Relaxed point defects in CaFeP2O7 (P-1)

Each is one defect in a periodic cell, named by the atoms that it adds and removes. Nearby atoms may have rearranged, and its site needn't be the most stable one. Unless it was free, the lattice is the bulk crystal's, which may come from another functional.

One interstitial O atom (Ca4Fe4O29P8), relaxed in r2SCAN+U with the lattice free:
45
Lattice="2.5118 0.2293 6.0907 5.5298 -6.6054 -0.3323 18.477 -6.5685 -0.6401" pbc="T T T"
O 19.78 -10.394 -0.375
O 11.688 -5.01 -0.139
O 5.172 -5.049 -0.005
P 19.47 -9.04 0.25
O 7.773 -3.808 0.173
O 10.046 -6.942 0.301
P 12.981 -9.054 0.452
O 16.366 -6.607 0.493
P 22.927 -12.189 0.66
O 14.208 -8.299 0.939
P 10.941 -5.895 0.919
Fe 16.315 -8.734 1.07
Ca 7.686 -5.993 1.11
Ca 14.211 -5.851 1.061
O 18.342 -9.056 1.24
O 22.243 -11.04 1.404
O 2.26 -1.774 1.374
Fe 4.261 -2.368 1.513
O 9.82 -5.02 1.606
O 6.292 -2.521 1.748
O 12.026 -6.321 1.848
O 18.532 -6.216 1.751
O 10.469 -3.868 2.262
O 16.448 -8.259 3.32
O 14.476 -6.633 3.282
O 20.302 -10.355 3.44
O 7.967 -6.717 3.378
Fe 22.334 -10.588 3.614
O 24.354 -11.161 3.718
O 4.325 -1.83 3.728
Ca 18.747 -7.003 3.936
O 8.29 -3.782 3.937
Ca 12.285 -7.111 4.019
P 15.636 -7.201 4.062
Fe 10.36 -3.923 4.213
O 12.38 -4.562 4.276
P 19.146 -10.419 4.404
P 3.609 -0.687 4.461
O 10.152 -6.25 4.624
O 16.59 -6.134 4.623
P 7.119 -3.87 4.871
O 18.826 -9.081 5.054
O 21.408 -7.853 5.148
O 14.923 -7.899 5.316
O 6.754 -2.54 5.512

One O vacancy (Ca12Fe12O83P24), relaxed in r2SCAN+U:
131
Lattice="8.1892 -6.5284 5.9442 -10.4278 0.0468 6.1426 6.3994 -19.528 6.0527" pbc="T T T"
P 1.022 -2.481 1.075
Ca 1.54 -5.724 2.013
O -0.096 -2.444 2.109
O 3.459 -8.596 3.914
O 1.781 -4.173 3.943
O -2.194 -2.041 3.877
Fe 2.984 -10.741 4.314
Ca -0.797 -7.294 4.309
O 1.445 -7.095 4.267
Fe -2.641 -4.169 4.421
Fe 3.86 -4.232 4.38
Ca -6.31 -0.653 4.42
O 5.031 -11.3 4.489
O -0.63 -4.744 4.583
O 2.843 -12.881 4.948
P 2.728 -7.615 4.876
P 0.667 -4.08 4.987
O -2.808 -6.313 5.068
O 3.705 -6.45 5.178
O 6.056 -9.234 5.525
O 5.137 -15.705 5.583
O -0.418 -9.189 5.554
O -6.074 -2.647 5.655
O 0.39 -11.493 6.144
O 6.909 -11.523 6.116
O 6.004 -17.992 6.173
O -5.257 -4.956 6.236
O 1.28 -4.942 6.196
O 2.981 -10.302 6.342
O -2.7 -3.782 6.523
P 2.732 -8.857 6.807
O 6.154 -6.673 7.005
P 8.298 -15.429 7.104
O 5.246 -13.154 7.109
O -0.394 -6.609 7.09
P 1.792 -15.419 7.164
P -3.833 -8.901 7.182
O 3.989 -8.267 7.447
P 5.381 -18.601 7.5
P -0.217 -12.057 7.496
P 6.293 -12.097 7.457
P 0.642 -5.567 7.504
O 3.086 -14.752 7.581
Fe 6.007 -8.823 7.628
O -2.535 -8.225 7.577
P -5.849 -5.543 7.586
O -8.12 -1.737 7.622
Fe 5.088 -15.31 7.7
Fe -0.518 -8.775 7.662
O 1.522 -8.801 7.727
Ca 8.793 -18.751 7.782
Ca 3.211 -12.146 7.83
Ca -2.428 -5.692 7.873
O 7.152 -15.433 8.105
O 6.574 -19.152 8.228
O 4.655 -17.456 8.225
O 0.671 -15.393 8.196
O 0.984 -12.591 8.224
O 7.48 -12.636 8.207
O -0.926 -10.896 8.216
O 5.574 -10.935 8.173
O -4.935 -8.892 8.231
O 1.827 -6.128 8.236
O -4.651 -6.092 8.306
O -6.545 -4.388 8.33
O 8.791 -19.936 9.834
O 9.05 -17.158 9.841
O 10.684 -21.649 9.864
O 2.304 -19.863 9.904
O 5.085 -15.054 9.905
O 3.178 -13.353 9.877
O -0.461 -8.53 9.888
O -2.418 -6.878 9.925
O 2.559 -17.009 10.012
O -1.44 -15.089 9.971
O -3.324 -13.372 9.962
O -2.996 -10.568 10.04
O 3.47 -10.561 9.961
Ca 6.561 -20.291 10.283
Ca 0.956 -13.786 10.254
Fe 4.632 -17.197 10.411
Ca -5.544 -13.759 10.37
Fe -0.934 -10.689 10.443
Ca -4.669 -7.26 10.375
O 6.648 -17.76 10.538
Fe -1.878 -17.171 10.52
O 1.067 -11.218 10.546
O 12.26 -24.31 10.558
P 9.986 -20.472 10.569
P 3.487 -20.414 10.649
O 0.156 -17.706 10.637
P 4.356 -13.905 10.626
P -1.214 -7.419 10.645
P -2.12 -13.906 10.684
P 7.965 -17.106 10.905
O 4.517 -19.354 11.031
P 1.446 -17.02 11.046
O -1.066 -12.846 10.973
P 2.351 -10.553 10.994
P -4.123 -10.565 11.067
O -2.004 -19.335 11.167
O 6.86 -22.205 11.591
O 1.186 -15.655 11.674
O 9.382 -21.03 11.924
O 2.859 -21.011 11.981
O 3.729 -14.509 11.953
O -1.822 -8.07 11.959
O -2.7 -14.449 12.057
O 2.07 -17.962 12.203
O 10.21 -23.331 12.511
O 4.596 -16.807 12.523
O -1.865 -16.75 12.629
O -0.966 -10.357 12.599
O 6.932 -19.656 13.104
O 0.421 -19.632 13.139
P 3.47 -21.925 13.167
O 1.288 -13.126 13.199
P 1.458 -18.575 13.527
O 4.77 -21.256 13.57
Ca 10.46 -25.315 13.737
Fe 6.78 -21.815 13.723
O -0.859 -14.706 13.736
Fe 0.281 -21.804 13.82
Fe 1.168 -15.271 13.794
Ca 4.891 -18.712 13.863
O 2.362 -21.905 14.211
O 6.321 -23.946 14.286
O 2.646 -19.13 14.255
O 0.737 -17.431 14.264
O 4.226 -23.595 16.026
P 3.13 -23.573 17.082

One Fe vacancy (Ca12Fe11O84P24, net moment 2 μB), relaxed in r2SCAN+U:
131
Lattice="8.1892 -6.5284 5.9442 -10.4278 0.0468 6.1426 6.3994 -19.528 6.0527" pbc="T T T"
P 1.013 -2.422 1.046
O -0.181 -2.447 2.01
O 3.552 -8.29 3.629
O -2.25 -2.027 3.756
O 1.524 -6.83 3.943
O 1.737 -4.048 3.908
Ca -6.355 -0.806 4.214
Ca -0.702 -7.26 4.349
Fe 3.835 -4.254 4.361
Fe -2.658 -4.174 4.418
O 5.152 -11.37 4.57
P 2.742 -7.416 4.598
O -0.666 -4.701 4.56
O -2.771 -6.318 5.024
P 0.629 -4.026 4.952
O 2.945 -13.124 5.183
O 3.733 -6.381 5.151
O 5.166 -15.74 5.611
O -0.509 -9.164 5.643
O 6.082 -9.273 5.673
O -6.141 -2.654 5.709
O 2.202 -8.263 5.805
O 0.396 -11.452 6.132
O 1.25 -4.937 6.125
O 5.973 -18.092 6.177
O 7.054 -11.541 6.166
O -5.274 -4.989 6.238
O -2.707 -3.79 6.545
O 3.024 -10.442 6.74
P 8.3 -15.448 7.07
P 2.757 -9.041 7.122
P -3.86 -8.884 7.111
O 6.208 -6.803 7.124
O -0.367 -6.635 7.061
P 1.763 -15.54 7.186
O 5.315 -13.122 7.178
P -0.235 -12.07 7.448
P 0.646 -5.556 7.45
P 5.415 -18.66 7.546
Ca 3.113 -12.469 7.508
P 6.373 -12.075 7.49
O 4.056 -8.289 7.493
O -2.57 -8.231 7.55
O 3.069 -14.893 7.604
Fe 6.009 -8.848 7.629
P -5.854 -5.607 7.572
Fe 5.114 -15.342 7.699
Fe -0.489 -8.799 7.699
Ca 9.728 -12.198 7.805
Ca -2.42 -5.708 7.84
Ca 8.867 -18.597 8.022
O 7.168 -15.394 8.076
O 5.722 -10.827 8.148
O -4.994 -8.87 8.139
O 1.622 -8.825 8.124
O 4.63 -17.524 8.214
O 0.652 -15.489 8.225
O 0.919 -12.666 8.201
O -0.962 -10.938 8.201
O 1.848 -6.089 8.171
O 6.615 -19.144 8.302
O 7.53 -12.63 8.267
O -4.646 -6.118 8.299
O -6.615 -4.492 8.304
O 8.795 -17.044 9.75
O 10.633 -21.735 9.848
O 3.222 -13.318 9.792
O 2.265 -19.852 9.885
O 8.88 -19.897 9.946
O 5.097 -15.062 9.857
O -3.222 -13.309 9.94
O -0.504 -8.571 9.861
O -2.436 -6.895 9.876
O 2.55 -16.97 10.021
O -1.388 -15.072 9.964
O 3.526 -10.461 10.055
O -2.933 -10.446 10.115
Ca 1.02 -13.804 10.242
Ca -4.656 -7.305 10.322
Fe 4.597 -17.197 10.395
Ca -5.476 -13.655 10.392
Fe -0.89 -10.687 10.425
Ca 6.65 -20.163 10.463
Fe -1.872 -17.187 10.492
O 1.108 -11.22 10.506
O 12.26 -24.325 10.552
P 10.032 -20.561 10.646
P 3.453 -20.419 10.606
O 0.142 -17.668 10.6
P 4.384 -13.89 10.551
P -1.216 -7.41 10.584
O 6.544 -17.756 10.692
P -2.052 -13.884 10.681
P 7.883 -17.057 10.923
O 4.492 -19.383 10.999
O -1.966 -19.341 10.994
O -0.982 -12.853 11.03
P 2.36 -10.535 11.017
P 1.446 -17.064 11.057
P -4.057 -10.602 11.133
O 6.78 -22.18 11.612
O 1.229 -15.714 11.782
O 9.337 -21.175 11.946
O 2.855 -21.057 11.925
O 3.729 -14.486 11.877
O -1.797 -7.982 11.943
O -2.669 -14.436 12.036
O 2.049 -18.092 12.131
O 10.187 -23.439 12.519
O 4.533 -16.805 12.487
O -0.931 -10.277 12.546
O -1.909 -16.776 12.605
O 6.914 -19.657 12.993
P 3.455 -21.923 13.16
O 1.325 -13.244 13.161
O 0.4 -19.576 13.372
O 4.745 -21.235 13.564
P 1.473 -18.511 13.556
Ca 10.472 -25.36 13.708
Fe 6.763 -21.819 13.723
O -0.81 -14.768 13.675
O -1.774 -21.222 13.758
Ca 4.903 -18.691 13.828
Fe 1.151 -15.325 13.804
Fe 0.243 -21.767 13.852
O 0.8 -17.245 14.112
O 6.302 -23.954 14.237
O 2.34 -21.868 14.192
O 2.684 -19.022 14.278
O 4.235 -23.626 16.049
P 3.132 -23.607 17.098
